Relaxed structures from a DFT study of interstitial H near the interface of amorphous Al2O3 on amorphous InGaZn4O7

They can include metastable forms and reference structures, such as a clean host or a free molecule. Learned potentials proposed many of the starting structures, and made any amorphous part.

A periodic cell (Al52Ga11HIn11O155Zn44, net moment 1 μB), relaxed in HSE06:
274
Lattice="11 0 0 0 11 0 0 0 25.5228" pbc="T T T"
Al 3.619 1.344 0.032
Zn 3.569 4.389 0.036
Zn 0.558 1.341 0.185
O 5.516 3.879 0.163
O 8.563 7.761 0.165
Al 10.692 4.587 0.329
Zn 2.239 6.976 0.362
Zn 10.519 7.907 0.419
Zn 5.09 8.634 0.364
Ga 6.644 0.497 0.496
O 7.003 9.728 0.564
In 7.577 5.825 0.66
O 3.201 8.842 0.766
Zn 8.621 2.292 1.414
O 3 5.613 1.42
O 6.014 7.202 1.413
O 3.96 1.857 1.69
O 10.438 1.555 1.826
O 6.871 1.36 2.101
O 7.775 3.978 2.057
O 10.874 4.479 2.112
O 0.873 7.601 2.09
In 7.751 8.452 2.102
In 5.723 3.195 2.26
Zn 4.466 6.523 2.374
O 8.658 6.585 2.544
Zn 1.369 5.701 2.569
Zn 2.371 8.903 2.609
Zn 10.726 10.897 2.798
O 9.541 9.36 2.939
Ga 3.06 0.961 3.049
O 1.686 10.685 3.039
Zn 0.34 2.796 3.153
O 4.877 4.875 3.304
Zn 10.496 7.698 3.534
In 8.942 4.825 3.634
O 3.8 7.914 3.616
O 6.96 9.579 3.627
O 4.407 0.015 3.843
O 2.184 2.45 3.793
Zn 6.312 0.643 3.852
O 5.549 2.544 4.359
O 1.965 5.463 4.442
Zn 5.293 8.939 4.438
In 3.446 3.859 4.633
Ga 8.642 10.004 4.585
O 10.215 3.398 4.683
O 10.275 0.155 4.783
Zn 5.761 5.714 4.833
O 0.925 8.376 4.862
O 9.967 6.302 5.016
Zn 2.612 7.315 5.075
Zn 1.012 10.319 5.21
O 7.585 5.016 5.278
O 7.673 0.418 5.352
O 6.348 7.365 5.558
Zn 4.263 0.469 5.729
In 0.392 4.831 5.734
O 8.927 8.62 5.765
Zn 9.421 1.537 5.936
Ga 8.123 6.859 5.903
O 4.644 4.639 6.084
O 2.411 0.226 6.208
In 6.45 3.218 6.182
O 5.094 9.74 6.196
In 10.74 7.933 6.591
O 1.808 3.587 6.676
O 3.247 7.731 6.847
Zn 6.636 10.804 6.912
O 5.377 1.457 7.022
Zn 1.522 1.664 7.037
O 8.19 2.454 7.143
Zn 5.325 8.132 7.232
O 0.563 6.161 7.417
O 0.735 9.473 7.476
Zn 2.767 9.588 7.454
O 10.704 1.472 7.599
O 8.739 6.912 7.724
Zn 4.69 5.119 7.972
O 6.261 4.045 8.189
Zn 2.329 6.788 8.236
Ga 1.976 3.838 8.53
O 5.607 6.759 8.538
O 6.773 9.653 8.454
Zn 4.242 1.184 8.581
Zn 9.706 2.861 8.551
Zn 0.041 10.831 8.649
Zn 6.999 2.37 8.805
Zn 7.316 5.632 8.835
O 2.565 2.124 8.897
O 3.841 10.302 8.923
Zn 10.255 5.723 8.96
O 3.122 5.125 9.116
In 8.336 8.517 9.137
O 8.795 4.471 9.346
O 0.403 4.015 9.426
O 9.511 10.128 9.703
O 5.69 1.408 9.936
O 2.365 7.742 9.856
O 8.565 2.046 10.081
Zn 5.713 10.245 10.097
O 10.462 7.125 10.274
O 1.181 10.966 10.253
O 7.548 7.097 10.414
Zn 5.539 7.279 10.402
In 2.857 9.614 10.692
Ga 8.574 0.376 10.829
In 2.151 1.691 10.979
Ga 8.429 3.681 11.112
Ga 1.102 7.263 11.067
Zn 3.479 5.106 11.236
O 4.771 8.846 11.243
Ga 5.41 2.473 11.398
O 6.611 3.895 11.362
Zn 0.412 4.402 11.393
Zn 10.795 9.975 11.402
O 7.184 10.393 11.38
O 3.709 3.182 11.499
Zn 8.993 6.96 11.733
O 3.486 0.316 11.822
O 9.603 4.935 11.851
O 4.954 6.145 11.948
O 1.209 8.814 12.042
O 1.717 5.771 12.054
O 9.805 0.433 12.172
O 0.739 2.657 12.156
O 9.418 8.654 12.659
Zn 6.477 5.299 12.786
O 8.463 2.633 12.892
Zn 4.742 7.854 12.982
Zn 7.758 9.586 13.034
O 5.633 1.634 13.136
Ga 10.195 1.982 13.128
Al 4.122 0.538 13.42
O 8.004 6.24 13.621
Zn 0.04 8.586 13.695
Zn 9.674 5.291 13.805
O 3.018 7.539 13.887
Al 2.015 6.079 14.039
Ga 7.119 2.42 14.118
Zn 1.573 2.694 14.147
Zn 4.313 3.257 14.089
O 6.35 8.33 14.111
O 2.731 4.437 14.24
O 0.235 6.676 14.237
O 3.193 1.666 14.289
O 6.187 4.066 14.345
O 4.238 9.992 14.34
O 0.197 1.257 14.431
O 10.546 3.73 14.38
O 7.22 10.641 14.619
O 1.259 9.65 14.827
Al 2.867 8.929 14.946
Al 7.572 7.317 14.981
Al 5.797 9.765 15.258
Al 0.377 0.006 15.562
O 7.8 1.89 15.773
O 9.038 7.829 15.862
Al 8.132 0.183 15.989
O 4.345 5.689 16.019
O 1.825 6.015 16.001
O 9.721 10.429 15.962
Al 10.758 3.765 16.098
Al 5.894 4.775 16.062
Al 0.189 6.714 16.062
O 4.59 3.245 16.169
Al 2.961 4.44 16.153
O 6.814 6.373 16.235
O 1.493 3.262 16.264
O 10.081 5.411 16.536
O 5.333 0.164 16.562
O 3.195 8.421 16.591
O 6.357 8.898 16.704
O 7.392 4.158 16.983
O 0.355 8.23 17.022
Al 9.739 8.972 16.97
O 0.915 0.545 17.065
Al 4.841 1.782 17.117
O 9.851 2.879 17.247
Al 3.501 6.494 17.407
Al 1.62 2.006 17.535
Al 7.963 2.541 17.526
Al 8.543 5.376 17.532
O 7.741 0.002 17.731
Al 6.413 7.457 17.796
Al 1.932 8.663 17.819
O 3.287 1.535 17.948
O 3.063 4.731 17.938
Al 6.083 10.243 17.979
O 6.169 2.335 18.211
O 5.012 6.566 18.441
H 10.758 6.456 18.65
O 7.766 6.591 18.57
O 2.409 7.204 18.623
O 9.498 9.432 18.671
O 2.213 10.035 18.844
O 1.093 2.946 18.929
O 8.79 1.898 19.085
Al 10.196 3.074 19.1
O 9.165 4.578 19.093
O 5.989 8.82 19.081
Al 8.943 0.138 19.238
O 5.087 0.128 19.325
Al 3.327 0.338 19.252
Al 2.512 4.184 19.491
Al 5.738 3.096 19.721
O 3.944 3.108 20.107
O 6.446 4.69 20.056
O 1.14 5.293 20.08
Al 8.169 5.623 20.15
Al 5.189 5.933 20.078
Al 10.006 8.496 20.064
O 0.732 8.411 20.171
O 10.674 0.256 20.262
Al 2.038 6.966 20.337
Al 1.175 10.148 20.425
O 9.299 7.007 20.475
O 3.57 5.578 20.636
Al 5.051 8.639 20.57
O 7.758 10.809 20.555
O 2.446 0.42 20.789
Al 6.106 0.342 20.857
O 10.529 3.028 20.94
O 3.323 8.328 20.977
O 5.903 2.065 21.145
O 5.858 7.152 21.191
Al 0.571 4.353 21.426
O 9.523 9.189 21.645
Al 10.746 1.427 21.667
O 5.303 9.984 21.658
Al 4.26 2.63 21.846
O 2.19 3.76 22.041
O 8.373 5.54 22.025
O 1.842 6.638 22.138
Al 9.023 7.293 22.197
Al 8.41 10.488 22.223
O 0.945 10.085 22.361
O 9.238 1.129 22.524
Al 3.284 5.331 22.506
Al 2.348 0.322 22.579
Al 2.986 8.063 22.746
O 3.959 1.147 22.769
O 4.716 4.077 22.818
O 1.068 1.623 22.927
O 6.841 0.322 22.99
O 10.788 4.811 22.961
O 7.632 7.929 23.012
Al 5.977 7.21 23.083
O 4.216 6.819 23.161
Al 8.957 4.581 23.341
O 10.439 7.49 23.266
O 7.558 3.376 23.403
Al 10.615 9.307 23.361
Al 5.069 10.563 23.379
Al 7.901 1.656 23.547
O 3.258 9.844 23.476
Al 0.824 6.356 23.649
Al 1.647 3.267 23.768
O 8.964 9.944 23.888
Al 6.044 4.213 24.002
O 2.279 5.088 24.083
O 5.753 8.865 24.082
O 6.538 5.873 24.214
O 1.943 7.866 24.212
Al 7.699 8.89 24.548
O 3.013 2.734 24.761
Al 2.119 9.569 24.992
O 5.048 0.41 25.075
O 0.393 3.165 25.091
O 9.079 4.744 25.12
O 0.299 9.533 25.072
O 8.018 1.469 25.269
O 0.348 6.154 25.415
O 2.174 0.318 25.489

A periodic cell (Al52Ga11HIn11O155Zn44, net moment 1 μB), relaxed in HSE06:
274
Lattice="11 0 0 0 11 0 0 0 25.5228" pbc="T T T"
Al 3.626 1.348 0.032
Zn 3.583 4.399 0.04
Zn 0.565 1.344 0.192
O 5.534 3.903 0.164
O 8.567 7.759 0.162
Al 10.701 4.593 0.337
Zn 2.242 6.982 0.367
Zn 10.522 7.912 0.43
Zn 5.094 8.636 0.364
Ga 6.649 0.498 0.499
O 7.01 9.73 0.566
In 7.576 5.823 0.662
O 3.205 8.844 0.768
Zn 8.627 2.29 1.419
O 3.002 5.617 1.423
O 6.015 7.202 1.41
O 3.968 1.86 1.69
O 10.441 1.552 1.829
O 6.876 1.359 2.104
O 7.781 3.975 2.061
O 10.879 4.483 2.119
O 0.876 7.602 2.093
In 7.754 8.449 2.101
In 5.73 3.195 2.261
Zn 4.47 6.524 2.376
O 8.656 6.582 2.542
Zn 1.374 5.704 2.576
Zn 2.374 8.905 2.614
Zn 10.736 10.893 2.804
O 9.543 9.358 2.937
Ga 3.062 0.959 3.045
O 1.69 10.686 3.027
Zn 0.343 2.793 3.154
O 4.881 4.873 3.301
Zn 10.498 7.697 3.54
In 8.948 4.822 3.635
O 3.799 7.911 3.619
O 6.96 9.574 3.625
O 4.409 0.012 3.839
O 2.188 2.448 3.79
Zn 6.312 0.638 3.851
O 5.547 2.54 4.358
O 1.97 5.457 4.446
Zn 5.293 8.935 4.438
In 3.451 3.853 4.628
Ga 8.64 9.999 4.582
O 10.216 3.389 4.685
O 10.273 0.149 4.785
Zn 5.761 5.712 4.832
O 0.924 8.366 4.866
O 9.973 6.292 5.014
Zn 2.613 7.31 5.078
O 7.586 5.014 5.277
Zn 0.991 10.303 5.252
O 7.671 0.41 5.351
O 6.346 7.363 5.558
Zn 4.261 0.466 5.723
In 0.396 4.821 5.735
O 8.929 8.61 5.754
Zn 9.42 1.534 5.933
Ga 8.121 6.854 5.9
O 4.646 4.634 6.081
O 2.413 0.221 6.21
In 6.449 3.213 6.18
O 5.085 9.735 6.195
In 10.735 7.913 6.597
O 1.811 3.578 6.679
O 3.245 7.723 6.851
Zn 6.631 10.798 6.909
O 5.373 1.45 7.021
Zn 1.521 1.657 7.037
O 8.187 2.446 7.139
Zn 5.327 8.129 7.234
O 0.565 6.146 7.423
O 0.729 9.476 7.453
Zn 2.773 9.581 7.452
O 10.703 1.462 7.596
O 8.745 6.908 7.717
Zn 4.69 5.111 7.968
O 6.259 4.036 8.186
Zn 2.33 6.777 8.24
O 6.763 9.636 8.444
Zn 9.704 2.849 8.544
Ga 1.977 3.825 8.533
O 5.605 6.749 8.533
Zn 4.237 1.171 8.578
Zn 0.042 10.821 8.649
Zn 6.994 2.36 8.801
Zn 7.316 5.62 8.832
O 2.561 2.109 8.902
O 3.836 10.29 8.928
Zn 10.262 5.703 8.969
O 3.124 5.112 9.114
In 8.33 8.506 9.13
O 8.795 4.458 9.338
O 0.407 3.995 9.433
O 9.508 10.113 9.691
O 5.685 1.393 9.93
O 2.353 7.732 9.857
O 8.565 2.031 10.07
Zn 5.704 10.232 10.09
O 10.463 7.109 10.277
O 1.173 10.947 10.257
O 7.545 7.079 10.401
Zn 5.536 7.267 10.397
In 2.849 9.597 10.699
Ga 8.574 0.361 10.816
In 2.143 1.672 10.983
Ga 8.431 3.659 11.106
Ga 1.099 7.249 11.079
Zn 3.482 5.088 11.227
O 4.768 8.831 11.24
O 6.611 3.869 11.35
Ga 5.405 2.451 11.395
Zn 0.426 4.374 11.399
Zn 10.784 9.945 11.408
O 7.179 10.387 11.367
O 3.706 3.164 11.501
Zn 8.987 6.939 11.72
O 3.48 0.3 11.825
O 9.615 4.903 11.836
O 4.952 6.131 11.942
O 1.727 5.75 12.046
O 1.204 8.796 12.06
O 9.799 0.416 12.164
O 0.737 2.63 12.177
O 9.409 8.648 12.623
Zn 6.466 5.268 12.769
O 8.458 2.614 12.891
Zn 4.746 7.842 12.979
Zn 7.762 9.594 13.024
O 5.623 1.622 13.138
Ga 10.186 1.952 13.136
Al 4.113 0.522 13.424
O 8.002 6.208 13.571
Zn 10.993 8.562 13.717
Zn 9.681 5.265 13.781
O 3.026 7.525 13.887
Al 2.024 6.062 14.03
Ga 7.116 2.398 14.119
Zn 4.305 3.239 14.082
O 6.363 8.332 14.093
Zn 1.557 2.655 14.169
O 2.726 4.417 14.24
O 0.245 6.636 14.206
O 3.184 1.646 14.297
O 6.188 4.051 14.343
O 4.235 9.977 14.345
O 10.532 3.71 14.398
O 0.164 1.219 14.454
O 7.221 10.656 14.609
Al 7.604 7.302 14.921
Al 2.856 8.912 14.949
O 1.235 9.614 14.851
Al 5.808 9.765 15.244
Al 0.341 10.967 15.594
O 9.137 7.825 15.668
O 7.804 1.882 15.776
Al 8.133 0.17 16
Al 5.897 4.779 16.048
O 4.345 5.685 16.01
O 1.827 6.017 15.993
Al 0.176 6.72 16.029
O 9.696 10.379 16.008
Al 10.761 3.764 16.111
Al 2.962 4.428 16.144
O 4.582 3.239 16.162
O 6.817 6.395 16.195
O 1.49 3.25 16.267
O 5.327 0.159 16.563
O 10.109 5.412 16.574
O 3.186 8.408 16.597
O 6.419 8.924 16.691
O 7.386 4.155 16.989
Al 9.688 8.88 17.004
O 0.898 0.546 17.075
Al 4.83 1.779 17.114
O 0.336 8.184 17.06
O 9.828 2.909 17.267
Al 3.472 6.489 17.389
Al 1.617 1.998 17.544
Al 7.942 2.514 17.532
Al 8.587 5.305 17.549
Al 6.367 7.458 17.738
O 7.729 0.058 17.75
Al 1.912 8.651 17.828
O 3.053 4.726 17.927
O 3.283 1.527 17.954
H 8.823 7.484 18.039
Al 6.091 10.259 17.982
O 6.153 2.341 18.211
O 5.004 6.548 18.416
O 7.714 6.544 18.548
O 2.409 7.198 18.63
O 9.558 9.545 18.691
O 2.209 10.03 18.847
O 1.089 2.949 18.932
O 5.967 8.809 19.049
O 8.78 1.936 19.115
Al 10.201 3.089 19.12
O 9.188 4.608 19.127
O 5.092 0.124 19.335
Al 8.955 0.181 19.257
Al 3.33 0.326 19.254
Al 2.506 4.193 19.484
Al 5.731 3.104 19.723
O 3.941 3.121 20.105
O 6.453 4.701 20.06
O 1.138 5.297 20.082
Al 5.185 5.943 20.067
Al 9.999 8.542 20.058
Al 8.17 5.613 20.19
O 0.722 8.41 20.172
O 10.692 0.291 20.294
Al 2.029 6.967 20.337
O 9.232 7.066 20.437
Al 1.177 10.154 20.432
O 3.573 5.585 20.635
Al 5.048 8.65 20.561
O 7.764 10.823 20.566
O 2.458 0.416 20.794
Al 6.111 0.354 20.872
O 10.535 3.047 20.958
O 3.323 8.337 20.974
O 5.898 2.077 21.146
O 5.863 7.161 21.177
Al 0.589 4.364 21.438
Al 10.754 1.449 21.689
O 9.537 9.21 21.656
O 5.314 9.984 21.66
Al 4.248 2.642 21.848
O 2.207 3.76 22.049
O 8.416 5.555 22.027
O 1.847 6.64 22.14
Al 9.03 7.322 22.183
Al 8.418 10.504 22.233
O 0.961 10.08 22.371
O 9.243 1.144 22.54
Al 3.295 5.342 22.507
Al 2.357 0.325 22.584
Al 2.988 8.072 22.743
O 3.965 1.154 22.771
O 4.724 4.088 22.817
O 1.08 1.629 22.94
O 6.842 0.336 22.989
O 10.807 4.814 22.976
O 7.636 7.945 23.001
Al 5.982 7.225 23.076
O 4.223 6.832 23.154
O 10.446 7.495 23.255
O 7.569 3.394 23.398
Al 8.976 4.591 23.352
Al 10.623 9.312 23.367
Al 5.075 10.567 23.382
O 3.27 9.848 23.48
Al 7.901 1.673 23.551
Al 0.832 6.364 23.653
Al 1.659 3.277 23.779
O 8.969 9.951 23.896
Al 6.052 4.227 23.997
O 2.292 5.097 24.087
O 5.762 8.871 24.084
O 6.552 5.887 24.2
O 1.949 7.871 24.212
Al 7.705 8.892 24.549
O 3.029 2.743 24.765
Al 2.126 9.573 24.994
O 5.054 0.412 25.077
O 0.407 3.172 25.104
O 9.088 4.746 25.129
O 0.305 9.534 25.078
O 8.014 1.482 25.271
O 0.352 6.161 25.418
O 2.18 0.324 25.484

A periodic cell (Al52Ga11HIn11O155Zn44, charge -1), relaxed in HSE06:
274
Lattice="11 0 0 0 11 0 0 0 25.5228" pbc="T T T"
Al 3.613 1.335 0.025
Zn 3.575 4.385 0.03
Zn 0.557 1.337 0.169
O 5.519 3.874 0.167
O 8.563 7.755 0.164
Al 10.687 4.589 0.334
Zn 2.255 6.944 0.327
Zn 10.521 7.903 0.423
Zn 5.085 8.623 0.352
Ga 6.645 0.488 0.493
O 7.009 9.722 0.558
In 7.569 5.823 0.657
O 3.194 8.819 0.759
Zn 8.624 2.28 1.417
O 2.999 5.605 1.423
O 6.005 7.199 1.413
O 3.961 1.841 1.688
O 10.443 1.544 1.825
O 6.872 1.345 2.102
O 7.778 3.963 2.061
O 10.872 4.477 2.117
O 0.861 7.594 2.105
In 7.751 8.447 2.094
In 5.725 3.182 2.256
Zn 4.463 6.515 2.377
O 8.636 6.573 2.544
Zn 1.367 5.703 2.57
Zn 2.366 8.886 2.598
Zn 10.736 10.886 2.796
O 9.541 9.354 2.933
Ga 3.06 0.946 3.045
O 1.689 10.668 3.035
Zn 0.341 2.786 3.15
O 4.875 4.862 3.3
In 8.946 4.814 3.632
Zn 10.493 7.697 3.554
O 3.793 7.904 3.62
O 6.958 9.572 3.619
O 4.404 0.005 3.848
O 2.186 2.437 3.788
Zn 6.307 0.634 3.856
O 5.559 2.535 4.354
O 1.968 5.45 4.444
Zn 5.299 8.919 4.435
In 3.446 3.844 4.633
Ga 8.638 9.997 4.576
O 10.218 3.382 4.683
O 10.274 0.144 4.782
Zn 5.765 5.691 4.829
O 0.914 8.358 4.887
O 9.97 6.28 5.011
Zn 2.607 7.308 5.082
Zn 0.993 10.295 5.24
O 7.589 5.001 5.28
O 7.674 0.407 5.352
O 6.344 7.347 5.549
Zn 4.252 0.434 5.738
In 0.396 4.812 5.735
O 8.93 8.601 5.734
Zn 9.429 1.519 5.947
Ga 8.12 6.848 5.895
O 4.649 4.618 6.082
O 2.404 0.196 6.219
In 6.455 3.194 6.185
O 5.115 9.724 6.191
In 10.722 7.907 6.619
O 1.812 3.563 6.675
O 3.241 7.723 6.853
Zn 6.641 10.798 6.92
O 5.369 1.44 7.013
Zn 1.529 1.638 7.058
O 8.195 2.434 7.147
Zn 5.318 8.124 7.234
O 0.569 6.133 7.421
O 0.711 9.461 7.489
Zn 2.739 9.565 7.488
O 10.709 1.447 7.609
O 8.761 6.923 7.71
Zn 4.707 5.106 7.967
O 6.28 4.038 8.182
Zn 2.331 6.769 8.246
Ga 1.992 3.814 8.531
O 5.617 6.747 8.524
O 6.775 9.65 8.464
Zn 4.251 1.158 8.586
Zn 9.728 2.841 8.563
Zn 0.049 10.814 8.697
Zn 7.025 2.371 8.82
Zn 7.337 5.62 8.838
O 2.571 2.098 8.895
O 3.831 10.282 8.93
Zn 10.292 5.691 8.987
O 3.138 5.105 9.102
In 8.348 8.519 9.142
O 8.816 4.457 9.343
O 0.429 3.985 9.443
O 9.513 10.119 9.716
O 5.706 1.402 9.924
O 2.374 7.72 9.86
O 8.593 2.034 10.087
Zn 5.724 10.247 10.117
O 10.492 7.098 10.282
O 1.182 10.959 10.292
O 7.558 7.075 10.386
Zn 5.546 7.27 10.388
In 2.855 9.593 10.72
Ga 8.609 0.364 10.848
In 2.168 1.677 10.997
Ga 8.457 3.659 11.129
Ga 1.117 7.274 11.106
Zn 3.501 5.096 11.22
O 4.792 8.835 11.232
O 6.631 3.879 11.339
Ga 5.427 2.458 11.395
Zn 0.451 4.381 11.417
O 7.183 10.436 11.407
O 3.729 3.174 11.466
Zn 10.826 9.945 11.53
Zn 9.004 6.933 11.707
O 3.545 0.316 11.797
O 9.639 4.909 11.853
O 4.972 6.137 11.934
O 1.757 5.757 12.052
O 1.264 8.804 12.08
O 9.826 0.439 12.198
O 0.77 2.641 12.191
O 9.411 8.674 12.552
Zn 6.485 5.274 12.763
O 8.466 2.613 12.889
Zn 4.77 7.858 12.978
O 5.649 1.654 13.148
Zn 7.772 9.621 13.052
Ga 10.209 1.986 13.171
Al 4.145 0.534 13.411
O 8.021 6.224 13.55
Zn 9.719 5.302 13.818
O 3.07 7.539 13.886
Al 2.087 6.075 14.007
Zn 10.737 8.519 13.954
Ga 7.149 2.417 14.144
Zn 4.354 3.242 14.096
O 6.356 8.34 14.105
Zn 1.582 2.665 14.195
O 2.794 4.443 14.246
O 3.2 1.663 14.251
O 0.322 6.599 14.269
O 4.241 9.997 14.332
O 10.525 3.693 14.376
O 6.247 4.083 14.361
O 0.176 1.237 14.487
O 7.233 10.652 14.654
O 1.196 9.621 14.806
Al 7.642 7.35 14.883
Al 2.828 8.946 14.914
Al 5.796 9.773 15.277
O 9.184 8.042 15.38
Al 0.347 10.967 15.613
O 7.814 1.901 15.803
Al 8.149 0.185 16.045
O 1.986 6.036 16.037
O 4.599 3.227 16.139
Al 10.755 3.752 16.096
Al 6.023 4.826 16.066
O 4.475 5.701 16.052
Al 0.336 6.649 16.106
O 9.716 10.413 16.093
O 1.516 3.287 16.249
Al 3.061 4.42 16.154
O 7.033 6.449 16.268
O 10.158 5.404 16.518
O 5.321 0.175 16.565
O 3.196 8.473 16.566
O 6.366 8.916 16.731
O 7.478 4.231 16.991
O 0.39 8.205 16.982
Al 9.682 8.789 16.981
O 0.999 0.538 17.055
Al 4.852 1.796 17.126
O 9.895 2.845 17.256
Al 3.477 6.507 17.375
Al 1.629 2.029 17.528
Al 7.995 2.614 17.543
Al 8.55 5.611 17.549
H 9.213 7.312 17.667
O 7.704 0.044 17.774
Al 1.932 8.694 17.798
O 3.12 4.716 17.939
Al 6.377 7.503 17.86
O 3.296 1.566 17.957
Al 6.071 10.277 17.991
O 6.172 2.391 18.205
O 4.931 6.656 18.454
O 2.368 7.212 18.593
O 9.534 9.515 18.673
O 7.465 6.461 18.765
O 1.105 2.965 18.927
O 2.22 10.038 18.864
O 8.792 1.944 19.108
Al 10.206 3.126 19.093
O 9.194 4.643 19.069
O 5.98 8.872 19.111
Al 8.946 0.17 19.23
O 5.077 0.171 19.323
Al 3.312 0.366 19.259
Al 2.532 4.193 19.488
Al 5.709 3.066 19.746
Al 5.222 5.935 20.047
Al 9.978 8.5 20.022
O 3.916 3.071 20.132
O 1.152 5.3 20.066
O 6.401 4.622 20.161
Al 8.143 5.577 20.18
O 0.708 8.409 20.169
O 10.687 0.287 20.292
Al 2.014 6.976 20.311
O 9.271 7.01 20.441
Al 1.162 10.148 20.427
O 3.592 5.567 20.628
Al 5.025 8.633 20.577
O 7.763 10.834 20.565
Al 6.101 0.329 20.846
O 2.443 0.42 20.806
O 10.528 3.062 20.943
O 3.299 8.328 20.974
O 5.88 2.037 21.176
O 5.834 7.159 21.204
Al 0.581 4.378 21.42
O 9.518 9.185 21.636
Al 10.738 1.46 21.666
O 5.285 9.989 21.658
Al 4.243 2.616 21.867
O 8.387 5.539 22.034
O 2.184 3.764 22.054
O 1.835 6.625 22.128
Al 9.02 7.304 22.164
Al 8.421 10.498 22.218
O 0.953 10.063 22.376
O 9.236 1.144 22.534
Al 3.288 5.332 22.491
Al 2.335 0.315 22.588
Al 2.97 8.057 22.737
O 3.938 1.144 22.811
O 4.7 4.062 22.843
O 1.056 1.623 22.94
O 6.843 0.307 23.015
O 10.797 4.807 22.971
O 7.631 7.917 23.01
Al 5.969 7.21 23.076
O 4.204 6.821 23.17
Al 8.965 4.58 23.346
O 10.43 7.481 23.255
O 7.559 3.379 23.41
Al 10.613 9.294 23.353
Al 5.065 10.559 23.381
Al 7.893 1.655 23.549
O 3.259 9.83 23.484
Al 0.815 6.353 23.64
Al 1.634 3.276 23.771
O 8.97 9.94 23.883
Al 6.042 4.211 24
O 2.281 5.095 24.091
O 5.754 8.86 24.08
O 6.525 5.873 24.218
O 1.926 7.861 24.203
Al 7.702 8.884 24.536
O 2.986 2.733 24.784
Al 2.113 9.557 24.987
O 5.045 0.397 25.085
O 0.378 3.165 25.096
O 9.076 4.746 25.126
O 0.293 9.524 25.076
O 8.016 1.469 25.273
O 0.346 6.153 25.418
O 2.17 0.306 25.489
